Relaxed structures: Fm-3m NiSi2(110) on Pnma Ca3AsN(100)

3 cells of NiSi2(110) on 1 of Ca3AsN(100), with [1-1-2] along [001]; the film is strained by +2.0% and +1.8% in the plane and −1.1% along its normal. The learned potential PET-MAD placed the film on the substrate, for up to three pairs of terminations. DFT then relaxed up to 6 Å on each side of the interface, with the rest of the substrate held and the rest of the film rigid, and the same atoms of each slab alone.

The strained slab of Fm-3m NiSi2(110) alone (21 Ni and 42 Si atoms), relaxed in r2SCAN+rVV10:
63
Lattice="6.6993 0 0 0 9.4959 0 0 0 25.6" pbc="T T F"
Si 0.887 1.045 7.149
Si 5.454 2.521 7.15
Si 3.12 4.21 7.149
Si 0.988 5.686 7.15
Si 5.353 7.376 7.149
Si 3.221 8.851 7.149
Ni 5.404 4.949 7.25
Ni 0.938 8.114 7.25
Ni 3.171 1.784 7.25
Si 4.308 0.98 9.003
Si 2.032 2.585 9.003
Si 6.541 4.145 9.003
Si 4.266 5.75 9.003
Si 2.075 7.311 9.003
Si 6.499 8.915 9.003
Ni 6.52 1.783 9.159
Ni 2.054 4.948 9.159
Ni 4.287 8.113 9.159
Si 0.956 0.97 10.941
Ni 3.169 1.781 10.924
Si 5.382 2.592 10.941
Si 3.189 4.135 10.941
Ni 5.402 4.947 10.924
Si 0.916 5.758 10.941
Si 5.422 7.3 10.941
Ni 0.936 8.112 10.924
Si 3.149 8.923 10.941
Si 4.301 0.976 12.803
Ni 6.518 1.78 12.803
Si 2.035 2.585 12.804
Si 6.534 4.141 12.803
Ni 2.052 4.945 12.803
Si 4.268 5.75 12.804
Si 2.068 7.306 12.803
Ni 4.285 8.11 12.803
Si 6.501 8.915 12.804
Si 0.968 0.964 14.658
Ni 3.169 1.78 14.671
Si 5.371 2.596 14.658
Si 3.201 4.13 14.658
Ni 5.402 4.946 14.671
Si 0.905 5.761 14.658
Si 5.434 7.295 14.658
Ni 0.935 8.111 14.671
Si 3.138 8.926 14.658
Ni 6.517 1.779 16.431
Ni 2.051 4.945 16.431
Ni 4.284 8.11 16.431
Si 4.311 0.969 16.585
Si 2.026 2.593 16.587
Si 6.544 4.135 16.585
Si 4.259 5.758 16.587
Si 2.078 7.3 16.585
Si 6.492 8.923 16.587
Ni 3.174 1.788 18.337
Ni 5.407 4.953 18.337
Ni 0.941 8.118 18.337
Si 0.886 1.034 18.453
Si 5.46 2.54 18.452
Si 3.119 4.2 18.453
Si 0.994 5.706 18.452
Si 5.352 7.365 18.453
Si 3.227 8.871 18.452

The interface (14 As, 42 Ca, 14 N, 21 Ni and 42 Si atoms), relaxed in r2SCAN+rVV10:
133
Lattice="6.6993 0 0 0 9.4959 0 0 0 50.4" pbc="T T F"
Ca 5.583 0.003 7.181
Ca 1.184 4.774 7.267
N 3.674 9.48 8.324
Ca 3.209 2.331 8.36
N 3.094 4.74 8.394
Ca 3.469 7.116 8.393
As 0.074 2.322 8.587
As 0.004 7.115 8.613
Ca 5.177 4.609 9.782
Ca 1.653 9.379 9.987
Ca 4.991 0.146 10.191
Ca 1.873 4.861 10.373
As 3.349 2.382 11.682
Ca 6.502 7.112 11.727
Ca 0.226 2.372 11.767
N 6.664 4.745 11.771
As 3.325 7.176 11.802
N 0.008 9.489 11.785
Ca 4.825 0.17 13.215
Ca 4.825 4.578 13.215
Ca 1.475 4.918 13.614
Ca 1.475 9.326 13.614
As 6.693 2.374 15.001
N 3.35 0 15.087
Ca 3.116 2.374 15.116
N 3.35 4.748 15.087
Ca 3.583 7.122 15.058
As 0.006 7.122 15.173
Ca 5.224 0.17 16.56
Ca 5.224 4.578 16.56
Ca 1.874 4.918 16.959
Ca 1.874 9.326 16.959
As 3.356 2.374 18.346
N 0 0 18.432
N 0 4.748 18.432
Ca 6.466 7.122 18.403
Ca 0.234 2.374 18.461
As 3.343 7.122 18.518
Ca 4.825 0.17 19.905
Ca 4.825 4.578 19.905
Ca 1.475 4.918 20.304
Ca 1.475 9.326 20.304
As 6.693 2.374 21.691
Ca 3.583 7.122 21.748
N 3.35 0 21.777
Ca 3.116 2.374 21.806
N 3.35 4.748 21.777
As 0.006 7.122 21.863
Ca 5.224 0.17 23.25
Ca 5.224 4.578 23.25
Ca 1.874 4.918 23.649
Ca 1.874 9.326 23.649
As 3.387 2.345 24.976
N 0.01 0.022 25.076
Ca 0.181 2.385 25.118
N 0.034 4.735 25.082
As 3.356 7.125 25.147
Ca 6.496 7.127 25.12
Ca 4.878 4.587 26.606
Ca 1.682 9.486 26.766
Ca 4.979 0.15 26.912
Ca 1.609 4.803 27.088
As 6.617 7.155 28.083
As 0.009 2.375 28.202
N 3.604 4.742 28.529
N 3.048 0.023 28.58
Ca 3.468 7.167 28.836
Ca 3.255 2.386 29.174
Ca 5.677 4.889 29.686
Ca 0.961 9.275 29.77
Si 3.351 0.036 31.841
Si 3.28 4.763 31.84
Si 1.085 6.384 31.858
Si 5.53 7.903 31.871
Si 1.098 1.663 32.005
Si 5.524 3.138 32.017
Ni 3.307 7.149 32.011
Ni 5.568 0.784 32.073
Ni 1.058 4.014 32.071
Si 0.006 0.007 33.829
Si 4.412 1.615 33.815
Si 2.207 3.181 33.813
Si 6.616 4.788 33.828
Si 4.432 6.355 33.791
Si 2.182 7.936 33.792
Ni 2.219 0.81 33.917
Ni 4.401 3.987 33.918
Ni 6.657 7.144 33.885
Ni 5.553 0.817 35.732
Si 1.069 1.619 35.72
Si 5.55 3.175 35.72
Ni 1.066 3.976 35.732
Si 3.287 4.794 35.725
Si 1.09 6.34 35.707
Ni 3.308 7.145 35.734
Si 5.526 7.948 35.708
Si 3.331 9.495 35.723
Si 6.675 0.009 37.594
Ni 2.193 0.813 37.595
Si 4.409 1.618 37.595
Si 2.208 3.175 37.594
Ni 4.426 3.979 37.595
Si 6.642 4.783 37.595
Si 4.442 6.34 37.594
Ni 6.659 7.144 37.595
Si 2.176 7.949 37.595
Si 1.046 1.629 39.45
Si 5.575 3.163 39.449
Si 3.279 4.795 39.45
Si 1.109 6.329 39.449
Si 5.512 7.96 39.45
Si 3.342 9.494 39.449
Ni 5.542 0.814 39.462
Ni 1.076 3.979 39.462
Ni 3.309 7.145 39.462
Ni 2.191 0.813 41.223
Ni 4.424 3.978 41.223
Ni 6.658 7.144 41.223
Si 6.685 0.003 41.376
Si 4.4 1.626 41.378
Si 2.219 3.168 41.376
Si 6.633 4.792 41.378
Si 4.452 6.333 41.376
Si 2.167 7.957 41.378
Ni 5.548 0.821 43.128
Ni 1.081 3.986 43.128
Ni 3.314 7.152 43.128
Si 3.259 0.068 43.244
Si 1.134 1.574 43.243
Si 5.492 3.233 43.244
Si 3.367 4.739 43.243
Si 1.026 6.399 43.244
Si 5.601 7.905 43.243
